Relaxed surfaces of NdRh2Si2 (I4/mmm)

Miller indices refer to the conventional cell with roughly a = 4.1 Å, c = 10.1 Å. A slab's termination, or an adsorbate's site, needn't be the most stable one. Unless it was free, the lattice is the bulk crystal's, which may come from another functional.

A (001) slab (2 Nd, 4 Rh and 4 Si atoms), relaxed in RPBE with the first 6 atoms held:
10
Lattice="4.1302 0 0 0 4.1302 0 0 0 24.489" pbc="T T F"
Nd 0 0 6.684
Si 2.065 2.065 7.741
Rh 2.065 0 9.073
Rh 0 2.065 9.073
Si 0 0 10.353
Nd 2.065 2.065 11.636
Si 0 0 12.99
Rh 2.065 0 14.213
Rh 0 2.065 14.213
Si 2.065 2.065 15.363

A (001) slab (2 Nd, 4 Rh and 4 Si atoms), relaxed in RPBE with the first 6 atoms held:
10
Lattice="4.1302 0 0 0 4.1302 0 0 0 24.489" pbc="T T F"
Si 2.065 2.065 6.677
Rh 2.065 0 7.825
Rh 0 2.065 7.825
Si 0 0 9.071
Nd 2.065 2.065 10.353
Si 0 0 11.636
Rh 2.065 0 12.934
Rh 0 2.065 12.934
Si 2.065 2.065 14.261
Nd 0 0 15.312

A (001) slab with C added as an adsorbate (1 C, 4 Nd, 8 Rh and 8 Si atoms), relaxed in RPBE with the first 12 atoms held:
21
Lattice="4.1302 4.1302 0 -4.1302 4.1302 0 0 0 24.489" pbc="T T F"
Si -2.065 2.065 6.677
Si 2.065 2.065 6.677
Rh 0 2.065 7.825
Rh -2.065 4.13 7.825
Rh 2.065 4.13 7.825
Rh 0 6.195 7.825
Si 0 0 9.071
Si 0 4.13 9.071
Nd -2.065 2.065 10.353
Nd 2.065 2.065 10.353
Si 0 0 11.636
Si 0 4.13 11.636
Rh 0.024 2.06 12.888
Rh -2.065 4.131 12.919
Rh 2.065 4.09 12.856
Rh -0.024 6.19 12.888
Si -2.065 2.073 14.171
Si -2.065 6.172 14.267
Nd 0.095 4.213 15.455
Nd 4.036 4.213 15.455
C 2.065 5.674 15.924

A (001) slab with C added as an adsorbate (1 C, 4 Nd, 8 Rh and 8 Si atoms), relaxed in RPBE with the first 12 atoms held:
21
Lattice="4.1302 4.1302 0 -4.1302 4.1302 0 0 0 24.489" pbc="T T F"
Si -2.065 2.065 6.677
Si 2.065 2.065 6.677
Rh 0 2.065 7.825
Rh -2.065 4.13 7.825
Rh 2.065 4.13 7.825
Rh 0 6.195 7.825
Si 0 0 9.071
Si 0 4.13 9.071
Nd -2.065 2.065 10.353
Nd 2.065 2.065 10.353
Si 0 0 11.636
Si 0 4.13 11.636
Rh 0.04 2.068 12.871
Rh 2.066 4.109 12.899
Rh -2.063 4.17 12.871
Rh -0.021 6.196 12.899
Si 2.057 6.187 14.148
Si 2.08 2.08 14.287
Nd 0.024 0.024 15.444
Nd -0.087 4.044 15.475
C -1.834 2.296 15.938

A (001) slab with C added as an adsorbate (1 C, 4 Nd, 8 Rh and 8 Si atoms), relaxed in RPBE with the first 12 atoms held:
21
Lattice="4.1302 4.1302 0 -4.1302 4.1302 0 0 0 24.489" pbc="T T F"
Si -2.065 2.065 6.677
Si 2.065 2.065 6.677
Rh 0 2.065 7.825
Rh -2.065 4.13 7.825
Rh 2.065 4.13 7.825
Rh 0 6.195 7.825
Si 0 0 9.071
Si 0 4.13 9.071
Nd -2.065 2.065 10.353
Nd 2.065 2.065 10.353
Si 0 0 11.636
Si 0 4.13 11.636
Rh 0.034 2.065 12.883
Rh 2.065 4.096 12.883
Rh -2.065 4.165 12.883
Rh -0.034 6.195 12.883
Si -2.065 2.065 14.135
Si 2.065 2.065 14.294
Nd 0 0 15.456
Nd 0 4.13 15.456
C -2.065 2.065 15.951

A (001) slab with CH3 added as an adsorbate (1 C, 3 H, 4 Nd, 8 Rh and 8 Si atoms), relaxed in RPBE with the first 12 atoms held:
24
Lattice="4.1302 4.1302 0 -4.1302 4.1302 0 0 0 24.489" pbc="T T F"
Nd 0 0 6.684
Nd 0 4.13 6.684
Si -2.065 2.065 7.741
Si 2.065 2.065 7.741
Rh 0 2.065 9.073
Rh -2.065 4.13 9.073
Rh 2.065 4.13 9.073
Rh 0 6.195 9.073
Si 0 0 10.353
Si 0 4.13 10.353
Nd -2.065 2.065 11.636
Nd 2.065 2.065 11.636
Si -4.129 4.129 13.003
Si 0 4.13 13.003
Rh -0.003 2.064 14.221
Rh -2.064 4.127 14.223
Rh 2.066 4.133 14.221
Rh 0.003 6.194 14.222
Si -2.064 2.064 15.386
Si 2.064 2.068 15.458
C 2.058 2.083 17.367
H 1.228 2.704 17.732
H -2.193 5.191 17.749
H -1.124 6.627 17.74

A (001) slab with CH3 added as an adsorbate (1 C, 3 H, 4 Nd, 8 Rh and 8 Si atoms), relaxed in RPBE with the first 12 atoms held:
24
Lattice="4.1302 4.1302 0 -4.1302 4.1302 0 0 0 24.489" pbc="T T F"
Si -2.065 2.065 6.677
Si 2.065 2.065 6.677
Rh 0 2.065 7.825
Rh -2.065 4.13 7.825
Rh 2.065 4.13 7.825
Rh 0 6.195 7.825
Si 0 0 9.071
Si 0 4.13 9.071
Nd -2.065 2.065 10.353
Nd 2.065 2.065 10.353
Si 0 0 11.636
Si 0 4.13 11.636
Rh -0.002 2.065 12.915
Rh -2.065 4.13 12.886
Rh 2.063 4.13 12.935
Rh -0.002 6.196 12.915
Si -2.068 2.128 14.222
Si -2.068 6.133 14.221
Nd 0.185 4.13 15.413
Nd 3.941 4.13 15.396
C 1.974 4.129 17.437
H 1.449 3.24 17.846
H 1.461 5.024 17.849
H 2.935 4.12 17.998
